Relaxed structures from a DFT study of these cases, among others:
- the reaction GaCl* + F* + HCl(g) → GaCl2* + HF(g) at a top Ga atom (originally bonded to 5 F) on amorphous GaF3
- the reaction GaCl2* + F* → Ga vacancy + GaFCl2(g) at a top Ga atom (originally bonded to 5 F) on amorphous GaF3
- the reaction Ga* + 3 F* → Ga vacancy + GaF3(g) at a top Ga atom (originally bonded to 5 F) on amorphous GaF3
- the reaction Ga* + 3 F* + 2 HCl(g) → Ga vacancy + GaFCl2(g) + 2 HF(g) at a top Ga atom (originally bonded to 5 F) on amorphous GaF3
- the vacancy left by removing a top Ga atom (originally bonded to 5 F) and 3 F on amorphous GaF3
- gaseous GaFCl2
- the reaction GaCl* + F* + SiCl4(g) → GaCl2* + SiFCl3(g) at a top Ga atom (originally bonded to 5 F) on amorphous GaF3
- the reaction Ga* + 3 F* + 2 SiCl4(g) → Ga vacancy + GaFCl2(g) + 2 SiFCl3(g) at a top Ga atom (originally bonded to 5 F) on amorphous GaF3

They can include metastable forms and reference structures, such as a clean host or a free molecule. Learned potentials proposed many of the starting structures, and made any amorphous part.

A slab (Cl2F70Ga24), relaxed in r2SCAN+rVV10 with the first 37 atoms held:
96
Lattice="11.8 0 0 0 11.8 0 0 0 30" pbc="T T F"
F 5.499 10.3 6
F 2.721 4.565 6.251
F 8.123 4.655 6.911
F 0.906 1.278 6.956
F 5.497 5.391 7.026
F 10.036 0.454 7.3
F 3.39 7.111 7.346
F 7.75 7.463 7.412
Ga 3.699 5.171 7.524
F 10.577 3.028 7.555
Ga 5.578 10.918 7.602
F 7.37 11.511 7.599
F 5.22 0.968 7.843
Ga 7.06 5.948 7.872
F 0.721 6.88 7.936
F 3.733 10.646 8.024
Ga 11.488 1.407 8.189
F 8.195 2.291 8.338
F 4.308 3.477 8.263
Ga 9.163 3.945 8.331
F 10.085 5.64 8.307
F 1.759 9.291 8.547
Ga 8.721 0.465 8.625
Ga 2.305 7.481 8.839
F 2.752 1.047 8.898
F 10.232 8.165 8.928
F 5.935 9.578 8.884
F 2.911 5.622 9.138
F 5.808 6.727 9.138
F 9.158 10.447 9.086
Ga 2.246 11.035 9.052
F 0.512 11.544 9.05
Ga 4.396 1.905 9.258
F 7.716 4.903 9.253
Ga 11.276 6.661 9.362
F 0.51 2.511 9.515
F 10.194 1.097 9.606
F 3.763 8.155 9.84
F 0.288 5.081 9.887
F 9.917 3.665 10.005
F 4.717 0.177 10.173
F 7.681 0.429 10.21
F 5.966 2.291 10.215
F 1.037 7.479 10.229
Ga 5.643 8.22 10.24
F 7.619 8.207 10.324
Ga 9.271 9.055 10.251
F 3.501 2.796 10.633
F 2.726 10.678 10.816
Ga 11.566 3.576 10.889
F 10.123 6.734 10.9
F 10.919 9.215 11.141
F 5.264 9.642 11.387
F 8.076 3.06 11.472
F 5.943 4.663 11.543
F 1.562 1.149 11.635
Ga 7.037 1.49 11.61
F 1.431 3.808 11.733
F 3.053 5.941 11.741
F 8.756 10.078 11.736
F 5.461 7.148 11.776
Ga 4.342 11.224 11.849
F 11.062 2.166 12.022
F 10.795 4.6 12.249
F 6.075 0.025 12.308
Ga 2.718 2.583 12.33
F 11.187 11.425 12.284
F 8.391 5.655 12.495
F 3.844 1.093 12.616
Ga 4.749 5.563 12.644
F 0.266 6.824 12.615
F 8.468 0.838 12.736
Ga 7.366 4.142 12.872
Ga 10.218 6.278 12.857
Ga 10.313 9.841 12.874
F 6.283 2.52 12.997
F 2.274 8.298 12.988
Ga 0.326 1.033 13.074
F 3.84 3.865 13.059
F 9.636 8.108 13.095
Ga 2.001 6.454 13.215
F 3.601 10.407 13.329
F 1.553 2.285 13.797
F 0.09 9.377 13.798
F 6.139 5.158 13.891
F 3.832 6.489 13.957
F 1.397 11.554 13.994
Ga 1.93 9.785 14.067
F 9.519 10.796 14.223
F 1.519 5.211 14.313
Ga 9 0.932 14.501
F 10.863 1.19 14.47
Cl 8.751 3.324 14.502
F 10.225 5.998 14.573
F 2.295 9.288 15.671
Cl 7.856 0.485 16.2

A slab (Cl2F70Ga24), relaxed in r2SCAN+rVV10 with the first 37 atoms held:
96
Lattice="11.8 0 0 0 11.8 0 0 0 30" pbc="T T F"
F 5.499 10.3 6
F 2.721 4.565 6.251
F 8.123 4.655 6.911
F 0.906 1.278 6.956
F 5.497 5.391 7.026
F 10.036 0.454 7.3
F 3.39 7.111 7.346
F 7.75 7.463 7.412
Ga 3.699 5.171 7.524
F 10.577 3.028 7.555
Ga 5.578 10.918 7.602
F 7.37 11.511 7.599
F 5.22 0.968 7.843
Ga 7.06 5.948 7.872
F 0.721 6.88 7.936
F 3.733 10.646 8.024
Ga 11.488 1.407 8.189
F 8.195 2.291 8.338
F 4.308 3.477 8.263
Ga 9.163 3.945 8.331
F 10.085 5.64 8.307
F 1.759 9.291 8.547
Ga 8.721 0.465 8.625
Ga 2.305 7.481 8.839
F 2.752 1.047 8.898
F 10.232 8.165 8.928
F 5.935 9.578 8.884
F 2.911 5.622 9.138
F 5.808 6.727 9.138
F 9.158 10.447 9.086
Ga 2.246 11.035 9.052
F 0.512 11.544 9.05
Ga 4.396 1.905 9.258
F 7.716 4.903 9.253
Ga 11.276 6.661 9.362
F 0.51 2.511 9.515
F 10.194 1.097 9.606
F 3.766 8.15 9.841
F 0.295 5.086 9.887
F 9.929 3.671 10.003
F 4.725 0.186 10.177
F 7.646 0.402 10.174
F 5.971 2.31 10.172
F 1.034 7.485 10.231
Ga 5.652 8.22 10.238
F 7.629 8.209 10.318
Ga 9.284 9.065 10.268
F 3.509 2.812 10.625
F 2.731 10.684 10.815
Ga 11.577 3.581 10.889
F 10.136 6.752 10.923
F 10.901 9.264 11.19
F 8.052 3.063 11.407
F 5.263 9.637 11.385
F 5.948 4.678 11.525
Ga 7.016 1.485 11.553
F 1.565 1.161 11.659
F 1.444 3.811 11.737
F 3.066 5.955 11.754
F 5.483 7.155 11.784
F 8.723 10.068 11.758
Ga 4.35 11.218 11.852
F 11.077 2.176 12.032
F 6.092 0.013 12.293
Ga 2.751 2.595 12.321
F 10.811 4.603 12.25
F 11.165 11.478 12.38
F 8.415 5.592 12.533
F 8.496 0.878 12.625
F 3.867 1.096 12.598
Ga 4.777 5.569 12.649
F 0.275 6.82 12.656
Ga 7.369 4.096 12.841
F 6.248 2.503 12.934
Ga 10.229 6.275 12.882
Ga 10.253 9.889 12.941
F 2.266 8.301 13.016
Ga 0.353 1.077 13.117
F 3.866 3.88 13.054
F 9.655 8.112 13.147
Ga 2.022 6.455 13.231
F 3.596 10.405 13.326
F 1.652 2.307 13.812
F 0.068 9.421 13.829
F 6.172 5.099 13.892
F 8.462 3.122 14.042
F 3.869 6.495 13.963
F 1.43 11.579 14.01
Ga 1.916 9.797 14.078
F 9.439 10.891 14.235
F 1.556 5.219 14.344
Ga 8.786 1.176 14.409
F 10.196 5.907 14.581
Cl 10.894 1.588 14.995
F 2.294 9.313 15.683
Cl 7.309 0.767 15.828

A slab (Cl2F70Ga24), relaxed in r2SCAN+rVV10 with the first 37 atoms held:
96
Lattice="11.8 0 0 0 11.8 0 0 0 30" pbc="T T F"
F 5.499 10.3 6
F 2.721 4.565 6.251
F 8.123 4.655 6.911
F 0.906 1.278 6.956
F 5.497 5.391 7.026
F 10.036 0.454 7.3
F 3.39 7.111 7.346
F 7.75 7.463 7.412
Ga 3.699 5.171 7.524
F 10.577 3.028 7.555
Ga 5.578 10.918 7.602
F 7.37 11.511 7.599
F 5.22 0.968 7.843
Ga 7.06 5.948 7.872
F 0.721 6.88 7.936
F 3.733 10.646 8.024
Ga 11.488 1.407 8.189
F 8.195 2.291 8.338
F 4.308 3.477 8.263
Ga 9.163 3.945 8.331
F 10.085 5.64 8.307
F 1.759 9.291 8.547
Ga 8.721 0.465 8.625
Ga 2.305 7.481 8.839
F 2.752 1.047 8.898
F 10.232 8.165 8.928
F 5.935 9.578 8.884
F 2.911 5.622 9.138
F 5.808 6.727 9.138
F 9.158 10.447 9.086
Ga 2.246 11.035 9.052
F 0.512 11.544 9.05
Ga 4.396 1.905 9.258
F 7.716 4.903 9.253
Ga 11.276 6.661 9.362
F 0.51 2.511 9.515
F 10.194 1.097 9.606
F 3.764 8.157 9.837
F 0.288 5.078 9.892
F 9.912 3.662 10.005
F 4.718 0.171 10.17
F 7.703 0.44 10.233
F 5.961 2.284 10.227
F 1.037 7.483 10.227
Ga 5.644 8.22 10.24
F 7.619 8.209 10.325
Ga 9.272 9.061 10.258
F 3.484 2.781 10.634
F 2.724 10.676 10.815
Ga 11.56 3.57 10.886
F 10.125 6.708 10.878
F 10.901 9.238 11.161
F 5.263 9.64 11.392
F 8.074 3.06 11.476
F 5.914 4.662 11.52
Ga 7.036 1.49 11.628
F 1.534 1.121 11.664
F 1.42 3.793 11.739
F 3.034 5.932 11.731
F 8.732 10.094 11.736
F 5.446 7.147 11.772
Ga 4.338 11.221 11.845
F 11.051 2.159 12.016
F 6.07 0.027 12.313
Ga 2.702 2.568 12.335
F 10.782 4.578 12.255
F 8.375 5.663 12.448
F 11.067 11.447 12.392
F 3.84 1.091 12.611
Ga 4.719 5.563 12.63
F 0.259 6.806 12.588
F 8.433 0.887 12.835
Ga 7.334 4.172 12.833
Ga 10.211 6.261 12.833
Ga 10.254 9.811 12.92
F 6.28 2.539 13.005
F 9.58 8.055 13.003
F 2.291 8.284 12.959
Ga 0.293 1.038 13.106
F 3.827 3.857 13.052
Ga 1.983 6.451 13.21
F 3.575 10.419 13.324
F 0.103 9.315 13.72
F 1.548 2.275 13.811
F 6.119 5.185 13.865
F 3.808 6.476 13.955
Ga 1.912 9.767 14.041
F 1.338 11.533 14.016
F 1.496 5.203 14.301
F 10.839 1.295 14.501
Cl 8.729 3.474 14.517
Ga 8.961 1.167 14.59
F 10.23 6.028 14.557
Cl 9.268 10.548 14.764
F 2.27 9.253 15.641
F 8.048 1.001 16.05
